Relaxed point defects in Ta2PtAl3 (P63/mmc)

Each is one defect in a periodic cell, named by the atoms that it adds and removes. Nearby atoms may have rearranged, and its site needn't be the most stable one. Unless it was free, the lattice is the bulk crystal's, which may come from another functional.

One Ta vacancy (Al24Pt8Ta15), relaxed in r2SCAN:
47
Lattice="-5.1642 0 7.9968 -5.1642 0 -7.9968 5.1642 -8.9447 0" pbc="T T T"
Al -1.337 -8.198 -5.999
Al -2.608 -6.002 -6.004
Al -3.905 -3.705 -6.013
Al -5.164 -1.527 -6.008
Ta -2.586 -1.488 -4.563
Ta 0 -5.97 -4.497
Pt -2.578 -4.472 -4.007
Pt -5.164 -0.001 -3.996
Ta -2.565 -7.437 -3.404
Ta -5.164 -2.984 -3.405
Al 0 -7.406 -1.99
Al -3.897 -5.23 -2.019
Al -1.248 -5.234 -1.993
Al 1.248 -5.234 -1.993
Al -2.572 -2.941 -1.999
Al -6.493 -0.771 -1.994
Al -3.836 -0.771 -1.994
Al -1.32 -0.776 -1.999
Ta -2.578 -7.452 -0.569
Ta 2.578 -7.452 -0.569
Ta -5.164 -2.98 -0.575
Ta 0 -2.987 -0.564
Pt -5.164 -8.912 -0.009
Pt -7.71 -4.489 -0.01
Pt -2.619 -4.489 -0.01
Pt -5.164 -0.002 -0.007
Ta 0 -5.953 0.58
Ta -7.758 -1.49 0.574
Ta -2.57 -1.49 0.574
Al -3.828 -8.198 1.998
Al -1.325 -8.18 1.994
Al 1.325 -8.18 1.994
Al -2.557 -6.002 1.993
Al -6.435 -3.676 1.991
Al -3.894 -3.676 1.991
Al -1.26 -3.705 1.984
Al -5.164 -1.526 1.994
Ta 0 -5.961 3.438
Ta -2.579 -1.488 3.433
Pt 0 -8.943 3.991
Pt -2.586 -4.472 3.99
Ta -2.599 -7.437 4.593
Ta -5.164 -3.006 4.572
Al 0 -7.428 5.982
Al -1.268 -5.23 5.978
Al -2.592 -2.941 5.998
Al -3.844 -0.776 5.997

One Pt vacancy (Al24Pt7Ta16), relaxed in r2SCAN:
47
Lattice="-5.1642 0 7.9968 -5.1642 0 -7.9968 5.1642 -8.9447 0" pbc="T T T"
Al -1.308 -8.191 -6.161
Al -5.164 -1.505 -6.166
Al -2.577 -6.01 -5.993
Al -3.908 -3.695 -5.995
Ta 0 -5.982 -4.591
Ta -2.596 -1.482 -4.565
Pt -5.164 -0.002 -4.081
Pt -2.582 -4.472 -3.998
Ta -5.164 -2.979 -3.451
Ta -2.596 -7.463 -3.432
Al 0 -7.428 -2.035
Al -3.908 -5.249 -2.002
Al -1.258 -5.243 -2.006
Al 1.258 -5.243 -2.006
Al -2.577 -2.935 -2.003
Al -6.486 -0.757 -2.031
Al -3.842 -0.757 -2.031
Al -1.308 -0.754 -1.836
Ta -2.54 -7.439 -0.574
Ta 2.54 -7.439 -0.574
Ta -5.164 -2.973 -0.569
Ta 0 -3.024 -0.569
Pt -2.582 -4.472 0
Pt 2.582 -4.472 0
Pt -5.164 0 0
Ta 0 -5.972 0.569
Ta -5.164 -5.921 0.569
Ta -7.704 -1.506 0.574
Ta -2.624 -1.506 0.574
Al -3.856 -8.191 1.836
Al -1.322 -8.187 2.031
Al 1.322 -8.187 2.031
Al -2.587 -6.01 2.003
Al -6.422 -3.702 2.006
Al -3.907 -3.702 2.006
Al -1.257 -3.695 2.002
Al -5.164 -1.516 2.035
Ta -2.568 -1.482 3.432
Ta 0 -5.965 3.451
Pt -2.582 -4.472 3.998
Pt 0 -8.943 4.081
Ta -2.568 -7.463 4.565
Ta -5.164 -2.963 4.591
Al -1.257 -5.249 5.995
Al -2.587 -2.935 5.993
Al 0 -7.44 6.166
Al -3.856 -0.754 6.161

One Al vacancy (Al23Pt8Ta16), relaxed in r2SCAN:
47
Lattice="-5.1642 0 7.9968 -5.1642 0 -7.9968 5.1642 -8.9447 0" pbc="T T T"
Al -1.319 -8.185 -5.998
Al -2.582 -5.999 -5.998
Al -3.908 -3.697 -5.998
Al -5.172 -1.532 -5.998
Ta -0.032 -5.952 -4.553
Ta -2.582 -1.478 -4.566
Pt -2.582 -4.453 -3.993
Pt -5.138 0 -4.006
Ta -2.582 -7.461 -3.425
Ta -5.163 -2.984 -3.426
Al 0 -7.421 -1.999
Al -3.912 -5.249 -2.004
Al -1.252 -5.249 -2.004
Al 1.252 -5.249 -1.994
Al -6.49 -0.773 -2.016
Al -3.839 -0.773 -1.982
Al -1.326 -0.773 -1.982
Al -2.582 -2.961 -1.945
Ta 2.582 -7.461 -0.574
Ta -2.582 -7.447 -0.59
Ta -5.166 -2.984 -0.573
Ta 0.002 -2.984 -0.573
Pt -2.582 -4.576 0.01
Pt -7.746 -4.453 -0.006
Pt -10.302 0 0.008
Pt -5.19 0 0.008
Ta -5.197 -5.952 0.554
Ta 0.032 -5.952 0.554
Ta -7.746 -1.478 0.567
Ta -2.582 -1.517 0.58
Al 1.319 -8.185 1.999
Al -3.821 -7.967 1.999
Al -1.343 -7.967 1.999
Al -3.889 -3.825 1.999
Al -1.276 -3.825 1.999
Al -6.42 -3.697 1.999
Al -5.157 -1.532 1.999
Ta 0.032 -5.952 3.444
Ta -2.582 -1.517 3.419
Pt -2.582 -4.576 3.989
Pt -5.19 0 3.991
Ta -2.582 -7.447 4.589
Ta -5.166 -2.984 4.571
Al -2.582 -2.961 5.944
Al 0 -7.421 5.998
Al -1.252 -5.249 6.003
Al -3.839 -0.773 5.981
